Relaxed structures: In0.625Al0.25Ga0.125As/GaAs0.0625Sb0.9375 on InP(001)

Each layer is strained to the substrate's lattice, and an alloy is one quasirandom cell.

A superlattice of the two layers (Al7As26Ga28In13Sb22), relaxed in r2SCAN:
96
Lattice="8.3226 0 0 0 8.3226 0 0 0 36.667" pbc="T T T"
Al 0.005 4.183 0.744
Ga 4.153 4.183 0.717
In 4.187 8.307 0.774
In 8.295 8.304 0.759
As 2.083 4.245 2.12
As 6.237 4.162 2.155
As 2.077 8.232 2.291
As 6.245 0.005 2.376
Al 6.238 2.12 3.647
Ga 2.083 6.204 3.644
Al 6.239 6.205 3.629
In 2.081 2.115 3.696
As 4.169 6.222 5
As 8.313 6.22 4.996
As 4.285 2.09 5.126
As 8.197 2.091 5.123
In 4.201 4.197 6.659
In 8.281 4.197 6.656
In 4.201 8.277 6.66
In 8.28 8.277 6.657
As 2.079 0.002 8.21
As 2.079 4.161 8.164
As 6.242 4.271 8.285
As 6.24 8.211 8.331
In 2.081 2.113 9.777
In 6.243 2.108 9.774
In 2.079 6.212 9.773
Al 6.243 6.209 9.769
As 4.275 6.148 11.242
As 8.207 6.139 11.245
As 4.166 2.179 11.367
As 8.32 2.178 11.37
Ga 4.208 4.206 12.775
Al 8.283 4.2 12.771
In 4.205 8.285 12.773
In 8.281 8.281 12.771
As 2.081 4.282 14.09
As 6.249 4.17 14.258
As 2.081 8.208 14.27
As 6.243 0.001 14.41
In 2.082 2.129 15.617
Al 6.241 2.102 15.7
Ga 2.083 6.199 15.656
Al 6.241 6.228 15.701
As 4.229 2.084 17.131
As 8.255 2.086 17.13
As 0.019 6.233 17.062
As 4.143 6.235 17.063
Ga 4.169 4.175 18.453
Ga 8.316 4.175 18.453
Ga 0.069 8.307 18.495
Ga 4.093 8.307 18.495
As 2.081 0 19.966
Sb 2.081 4.16 20.009
Sb 6.242 4.181 20.038
Sb 6.242 8.303 20.022
Ga 2.081 1.976 21.479
Ga 2.081 6.345 21.478
Ga 6.242 2.076 21.579
Ga 6.242 6.247 21.615
Sb 0.024 2.06 23.12
Sb 4.138 2.06 23.12
Sb 0.033 6.263 23.131
Sb 4.129 6.263 23.131
Ga 0.004 0.003 24.726
Ga 4.158 0.003 24.726
Ga 0.021 4.159 24.699
Ga 4.141 4.159 24.699
Sb 2.081 0.002 26.301
Sb 6.242 0.001 26.294
Sb 2.081 4.161 26.308
Sb 6.242 4.162 26.297
Ga 2.08 2.076 27.879
Ga 6.242 2.062 27.895
Ga 2.081 6.248 27.882
Ga 6.242 6.262 27.897
Sb 0.016 2.05 29.471
Sb 4.146 2.05 29.47
Sb 0.014 6.275 29.478
Sb 4.148 6.275 29.477
Ga 0.002 4.159 30.994
Ga 4.16 4.159 30.993
Ga 0.091 0.005 31.132
Ga 4.07 0.005 31.13
As 2.082 0.003 32.629
Sb 6.24 0.014 32.636
Sb 6.242 4.149 32.558
Sb 2.081 4.161 32.559
Ga 2.082 2.019 34.093
Ga 6.242 6.212 34.145
Ga 2.082 6.307 34.086
Ga 6.243 2.114 34.197
Sb 4.135 2.144 35.731
Sb 0.029 2.153 35.727
Sb 0.008 6.171 35.686
Sb 4.157 6.185 35.691
